Relaxed structures from a DFT study of SiCl2F adsorbed on Si-terminated NbSi2(10-12)

They can include metastable forms and reference structures, such as a clean host or a free molecule. Learned potentials proposed many of the starting structures, and made any amorphous part.

A slab (Cl2FNb27Si61), relaxed in rev-vdW-DF2 with the first 45 atoms held:
91
Lattice="14.3393 0 0 -4.658 10.7008 0 0 0 25" pbc="T T F"
Si 10.837 1.617 6
Si 6.56 2.243 6.037
Si -0.275 5.184 6
Si 9.787 5.81 6.037
Si 2.952 8.751 6
Si -1.325 9.377 6.037
Si 13.782 0.504 6.487
Si 2.67 4.071 6.487
Si 5.897 7.638 6.487
Nb 8.364 0.541 6.881
Si 4.105 1.081 6.863
Nb 11.592 4.108 6.881
Si 7.332 4.648 6.863
Nb 0.479 7.674 6.881
Si 10.559 8.215 6.863
Nb 0.284 2.986 7.313
Nb 3.511 6.553 7.313
Nb 6.738 10.12 7.313
Nb 1.702 0.082 7.744
Nb 4.929 3.648 7.744
Nb 8.156 7.215 7.744
Si 9.119 3.031 7.763
Si -1.993 6.598 7.763
Si 1.234 10.165 7.763
Si 12.238 1.901 8.138
Si 1.126 5.468 8.138
Si 4.353 9.035 8.138
Si 6.803 2.023 8.588
Si 2.526 2.649 8.626
Si 10.03 5.59 8.588
Si 5.753 6.216 8.626
Si -1.082 9.157 8.588
Si 8.981 9.783 8.626
Si 9.748 0.911 9.076
Si -1.364 4.478 9.076
Si 1.863 8.045 9.076
Nb 4.331 0.947 9.47
Si 0.071 1.487 9.451
Nb 7.558 4.514 9.47
Si 3.298 5.054 9.451
Nb 10.785 8.081 9.47
Si 6.525 8.621 9.451
Nb 10.589 3.393 9.901
Nb -0.523 6.96 9.901
Nb 2.704 10.526 9.901
Nb 12.004 0.492 10.311
Si 5.084 3.425 10.336
Nb 0.891 4.065 10.305
Si 8.315 6.996 10.322
Nb 4.119 7.63 10.311
Si -2.804 10.558 10.322
Si 11.444 5.876 10.706
Si 0.332 9.44 10.714
Si 8.22 2.299 10.757
Si 2.712 2.428 11.217
Si 12.838 3.068 11.175
Si 5.948 5.982 11.228
Si 1.719 6.633 11.182
Si 4.947 10.205 11.18
Si 9.185 9.567 11.253
Si 5.734 1.331 11.694
Si 8.938 4.904 11.696
Si -2.186 8.464 11.715
Nb 0.311 1.384 12.036
Nb 3.525 4.952 12.025
Nb 6.764 8.518 12.037
Si 10.484 1.874 12.202
Si -0.648 5.457 12.207
Si 2.615 8.998 12.213
Nb 3.353 0.219 12.414
Nb 9.81 7.342 12.415
Nb 6.588 3.781 12.49
Si 12.292 0.232 12.949
Si 1.162 3.778 12.944
Nb 11.203 4.459 12.859
Nb 0.07 7.987 12.859
Nb 7.967 0.879 12.952
Si 4.417 7.315 12.956
Si 4.181 2.658 13.182
Si 7.397 6.236 13.186
Si -3.697 9.774 13.221
Si 9.003 3.311 13.549
Si 0.988 10.326 13.483
Si 12.827 2.617 13.576
Si 1.68 6.14 13.579
Si -2.198 6.857 13.602
Si 4.967 9.726 13.562
Si 6.482 3.4 15.077
Cl 7.308 1.364 15.565
F 7.393 4.247 16.116
Cl 4.681 3.326 16.194

A slab (Cl2FNb27Si61), relaxed in rev-vdW-DF2 with the first 45 atoms held:
91
Lattice="14.3393 0 0 -4.658 10.7008 0 0 0 25" pbc="T T F"
Si 10.837 1.617 6
Si 6.56 2.243 6.037
Si -0.275 5.184 6
Si 9.787 5.81 6.037
Si 2.952 8.751 6
Si -1.325 9.377 6.037
Si 13.782 0.504 6.487
Si 2.67 4.071 6.487
Si 5.897 7.638 6.487
Nb 8.364 0.541 6.881
Si 4.105 1.081 6.863
Nb 11.592 4.108 6.881
Si 7.332 4.648 6.863
Nb 0.479 7.674 6.881
Si 10.559 8.215 6.863
Nb 0.284 2.986 7.313
Nb 3.511 6.553 7.313
Nb 6.738 10.12 7.313
Nb 1.702 0.082 7.744
Nb 4.929 3.648 7.744
Nb 8.156 7.215 7.744
Si 9.119 3.031 7.763
Si -1.993 6.598 7.763
Si 1.234 10.165 7.763
Si 12.238 1.901 8.138
Si 1.126 5.468 8.138
Si 4.353 9.035 8.138
Si 6.803 2.023 8.588
Si 2.526 2.649 8.626
Si 10.03 5.59 8.588
Si 5.753 6.216 8.626
Si -1.082 9.157 8.588
Si 8.981 9.783 8.626
Si 9.748 0.911 9.076
Si -1.364 4.478 9.076
Si 1.863 8.045 9.076
Nb 4.331 0.947 9.47
Si 0.071 1.487 9.451
Nb 7.558 4.514 9.47
Si 3.298 5.054 9.451
Nb 10.785 8.081 9.47
Si 6.525 8.621 9.451
Nb 10.589 3.393 9.901
Nb -0.523 6.96 9.901
Nb 2.704 10.526 9.901
Nb 11.997 0.498 10.303
Si 5.086 3.424 10.322
Nb 0.898 4.056 10.313
Si 8.306 6.985 10.325
Nb 4.123 7.624 10.308
Si -2.777 10.57 10.346
Si 8.215 2.305 10.706
Si 11.445 5.871 10.713
Si 0.324 9.456 10.731
Si 12.829 3.067 11.183
Si 1.734 6.621 11.157
Si 9.153 9.544 11.182
Si 4.953 10.201 11.177
Si 2.727 2.413 11.264
Si 5.959 5.997 11.256
Si 5.695 1.329 11.704
Si 8.931 4.891 11.713
Si -2.181 8.488 11.721
Nb 0.288 1.376 12.029
Nb 3.544 4.943 12.039
Nb 6.76 8.515 12.036
Si 10.461 1.894 12.211
Si -0.636 5.431 12.202
Si 2.601 9.008 12.19
Nb 6.585 3.769 12.412
Nb 9.808 7.343 12.418
Nb 3.342 0.207 12.518
Si 12.275 0.206 12.938
Nb 7.966 0.884 12.856
Nb 11.189 4.434 12.865
Si 4.397 7.364 12.946
Nb 0.097 8 12.882
Si 1.157 3.753 12.959
Si 4.213 2.661 13.212
Si 7.427 6.201 13.216
Si -3.845 9.79 13.173
Si 1.711 6.135 13.537
Si -2.209 6.803 13.518
Si 12.778 2.568 13.582
Si 8.916 3.293 13.604
Si 4.943 9.752 13.578
Si 1.111 10.403 13.562
Cl -1.794 10.372 15.279
Si -0.446 8.603 15.351
F -1.294 7.672 16.371
Cl 1.059 9.291 16.648

A slab (Cl2FNb27Si61), relaxed in rev-vdW-DF2 with the first 45 atoms held:
91
Lattice="14.3393 0 0 -4.658 10.7008 0 0 0 25" pbc="T T F"
Si 10.837 1.617 6
Si 6.56 2.243 6.037
Si -0.275 5.184 6
Si 9.787 5.81 6.037
Si 2.952 8.751 6
Si -1.325 9.377 6.037
Si 13.782 0.504 6.487
Si 2.67 4.071 6.487
Si 5.897 7.638 6.487
Nb 8.364 0.541 6.881
Si 4.105 1.081 6.863
Nb 11.592 4.108 6.881
Si 7.332 4.648 6.863
Nb 0.479 7.674 6.881
Si 10.559 8.215 6.863
Nb 0.284 2.986 7.313
Nb 3.511 6.553 7.313
Nb 6.738 10.12 7.313
Nb 1.702 0.082 7.744
Nb 4.929 3.648 7.744
Nb 8.156 7.215 7.744
Si 9.119 3.031 7.763
Si -1.993 6.598 7.763
Si 1.234 10.165 7.763
Si 12.238 1.901 8.138
Si 1.126 5.468 8.138
Si 4.353 9.035 8.138
Si 6.803 2.023 8.588
Si 2.526 2.649 8.626
Si 10.03 5.59 8.588
Si 5.753 6.216 8.626
Si -1.082 9.157 8.588
Si 8.981 9.783 8.626
Si 9.748 0.911 9.076
Si -1.364 4.478 9.076
Si 1.863 8.045 9.076
Nb 4.331 0.947 9.47
Si 0.071 1.487 9.451
Nb 7.558 4.514 9.47
Si 3.298 5.054 9.451
Nb 10.785 8.081 9.47
Si 6.525 8.621 9.451
Nb 10.589 3.393 9.901
Nb -0.523 6.96 9.901
Nb 2.704 10.526 9.901
Nb 12.004 0.496 10.305
Si 5.088 3.426 10.322
Nb 0.892 4.061 10.31
Si 8.306 6.99 10.321
Nb 4.119 7.624 10.308
Si -2.804 10.562 10.332
Si 8.216 2.308 10.705
Si 11.443 5.873 10.717
Si 0.333 9.435 10.757
Si 2.722 2.416 11.223
Si 12.832 3.063 11.183
Si 5.959 5.997 11.249
Si 1.722 6.63 11.173
Si 9.174 9.563 11.218
Si 4.955 10.2 11.175
Si 5.703 1.335 11.707
Si 8.923 4.896 11.718
Si -2.159 8.479 11.696
Nb 0.299 1.383 12.028
Nb 3.537 4.95 12.038
Nb 6.764 8.515 12.035
Si 10.463 1.887 12.206
Si -0.599 5.421 12.216
Si 2.604 8.999 12.183
Nb 6.58 3.772 12.417
Nb 9.799 7.354 12.416
Nb 3.353 0.218 12.488
Si 12.273 0.205 12.944
Nb 7.972 0.886 12.852
Nb 11.179 4.406 12.86
Si 4.411 7.364 12.946
Nb 0.082 8.012 12.945
Si 1.195 3.75 12.956
Si 4.162 2.67 13.187
Si 7.407 6.204 13.223
Si -3.721 9.784 13.192
Si -2.247 6.738 13.445
Si 12.786 2.558 13.58
Si 8.912 3.284 13.602
Si 1.757 6.178 13.56
Si 4.938 9.747 13.578
Si 1.126 10.419 13.552
Si -1.375 10.549 15.072
Cl -0.791 8.389 15.487
F -2.721 10.607 15.977
Cl 4.635 0.761 16.409

A slab (Cl2FNb27Si61), relaxed in rev-vdW-DF2 with the first 45 atoms held:
91
Lattice="14.3393 0 0 -4.658 10.7008 0 0 0 25" pbc="T T F"
Si 10.837 1.617 6
Si 6.56 2.243 6.037
Si -0.275 5.184 6
Si 9.787 5.81 6.037
Si 2.952 8.751 6
Si -1.325 9.377 6.037
Si 13.782 0.504 6.487
Si 2.67 4.071 6.487
Si 5.897 7.638 6.487
Nb 8.364 0.541 6.881
Si 4.105 1.081 6.863
Nb 11.592 4.108 6.881
Si 7.332 4.648 6.863
Nb 0.479 7.674 6.881
Si 10.559 8.215 6.863
Nb 0.284 2.986 7.313
Nb 3.511 6.553 7.313
Nb 6.738 10.12 7.313
Nb 1.702 0.082 7.744
Nb 4.929 3.648 7.744
Nb 8.156 7.215 7.744
Si 9.119 3.031 7.763
Si -1.993 6.598 7.763
Si 1.234 10.165 7.763
Si 12.238 1.901 8.138
Si 1.126 5.468 8.138
Si 4.353 9.035 8.138
Si 6.803 2.023 8.588
Si 2.526 2.649 8.626
Si 10.03 5.59 8.588
Si 5.753 6.216 8.626
Si -1.082 9.157 8.588
Si 8.981 9.783 8.626
Si 9.748 0.911 9.076
Si -1.364 4.478 9.076
Si 1.863 8.045 9.076
Nb 4.331 0.947 9.47
Si 0.071 1.487 9.451
Nb 7.558 4.514 9.47
Si 3.298 5.054 9.451
Nb 10.785 8.081 9.47
Si 6.525 8.621 9.451
Nb 10.589 3.393 9.901
Nb -0.523 6.96 9.901
Nb 2.704 10.526 9.901
Nb 11.997 0.497 10.303
Si 5.086 3.422 10.322
Nb 0.897 4.055 10.313
Si 8.306 6.985 10.325
Nb 4.123 7.624 10.307
Si -2.777 10.569 10.345
Si 8.214 2.305 10.707
Si 11.446 5.872 10.714
Si 0.324 9.456 10.729
Si 12.829 3.066 11.184
Si 1.734 6.62 11.155
Si 9.153 9.543 11.181
Si 4.953 10.201 11.176
Si 2.727 2.411 11.262
Si 5.958 5.996 11.257
Si 5.693 1.326 11.711
Si 8.931 4.891 11.712
Si -2.181 8.489 11.716
Nb 0.288 1.375 12.03
Nb 3.542 4.941 12.039
Nb 6.76 8.513 12.037
Si 10.459 1.894 12.21
Si -0.636 5.431 12.205
Si 2.6 9.009 12.185
Nb 6.583 3.767 12.413
Nb 9.808 7.343 12.418
Nb 3.339 0.204 12.515
Si 12.275 0.206 12.936
Nb 7.966 0.882 12.857
Nb 11.188 4.433 12.863
Si 4.394 7.361 12.944
Nb 0.098 8.002 12.879
Si 1.155 3.754 12.959
Si 4.208 2.659 13.213
Si 7.429 6.198 13.216
Si -3.844 9.788 13.171
Si 1.71 6.136 13.536
Si -2.211 6.804 13.519
Si 12.776 2.567 13.584
Si 8.916 3.295 13.605
Si 4.941 9.748 13.575
Si 1.11 10.396 13.567
Si -0.484 8.555 15.345
Cl -1.798 10.348 15.284
F 0.643 9.075 16.385
Cl -1.587 7.29 16.623

A slab (Cl2FNb27Si61), relaxed in rev-vdW-DF2 with the first 45 atoms held:
91
Lattice="14.3393 0 0 -4.658 10.7008 0 0 0 25" pbc="T T F"
Si 10.837 1.617 6
Si 6.56 2.243 6.037
Si -0.275 5.184 6
Si 9.787 5.81 6.037
Si 2.952 8.751 6
Si -1.325 9.377 6.037
Si 13.782 0.504 6.487
Si 2.67 4.071 6.487
Si 5.897 7.638 6.487
Nb 8.364 0.541 6.881
Si 4.105 1.081 6.863
Nb 11.592 4.108 6.881
Si 7.332 4.648 6.863
Nb 0.479 7.674 6.881
Si 10.559 8.215 6.863
Nb 0.284 2.986 7.313
Nb 3.511 6.553 7.313
Nb 6.738 10.12 7.313
Nb 1.702 0.082 7.744
Nb 4.929 3.648 7.744
Nb 8.156 7.215 7.744
Si 9.119 3.031 7.763
Si -1.993 6.598 7.763
Si 1.234 10.165 7.763
Si 12.238 1.901 8.138
Si 1.126 5.468 8.138
Si 4.353 9.035 8.138
Si 6.803 2.023 8.588
Si 2.526 2.649 8.626
Si 10.03 5.59 8.588
Si 5.753 6.216 8.626
Si -1.082 9.157 8.588
Si 8.981 9.783 8.626
Si 9.748 0.911 9.076
Si -1.364 4.478 9.076
Si 1.863 8.045 9.076
Nb 4.331 0.947 9.47
Si 0.071 1.487 9.451
Nb 7.558 4.514 9.47
Si 3.298 5.054 9.451
Nb 10.785 8.081 9.47
Si 6.525 8.621 9.451
Nb 10.589 3.393 9.901
Nb -0.523 6.96 9.901
Nb 2.704 10.526 9.901
Nb 12.01 0.488 10.313
Si 5.079 3.418 10.325
Nb 0.896 4.057 10.308
Si 8.336 7.003 10.346
Nb 4.112 7.631 10.303
Si -2.799 10.558 10.322
Si 8.219 2.304 10.712
Si 11.436 5.89 10.732
Si 0.33 9.439 10.706
Si 12.846 3.054 11.157
Si 5.926 5.977 11.182
Si 1.725 6.633 11.176
Si 4.943 10.2 11.183
Si 2.732 2.429 11.257
Si 9.182 9.546 11.264
Si 5.705 1.324 11.713
Si 8.932 4.921 11.72
Si -2.19 8.463 11.704
Nb 0.316 1.375 12.039
Nb 3.533 4.947 12.037
Nb 6.741 8.509 12.03
Si 10.476 1.865 12.202
Si -0.626 5.44 12.19
Si 2.575 9.029 12.211
Nb 3.357 0.202 12.413
Nb 6.581 3.775 12.417
Nb 9.796 7.34 12.519
Nb 7.962 0.869 12.865
Si 1.168 3.795 12.946
Nb 11.21 4.433 12.882
Si 4.388 7.342 12.936
Nb 0.082 8.018 12.856
Si 12.269 0.187 12.959
Si 4.202 2.633 13.217
Si 7.268 6.222 13.172
Si -3.672 9.795 13.212
Si 12.824 2.569 13.537
Si 8.904 3.238 13.519
Si 1.715 6.184 13.577
Si -2.115 6.836 13.562
Si 4.895 9.706 13.582
Si 1.031 10.428 13.605
Si 10.665 5.04 15.349
Cl 9.322 6.812 15.277
F 9.811 4.111 16.367
Cl -2.169 5.722 16.648
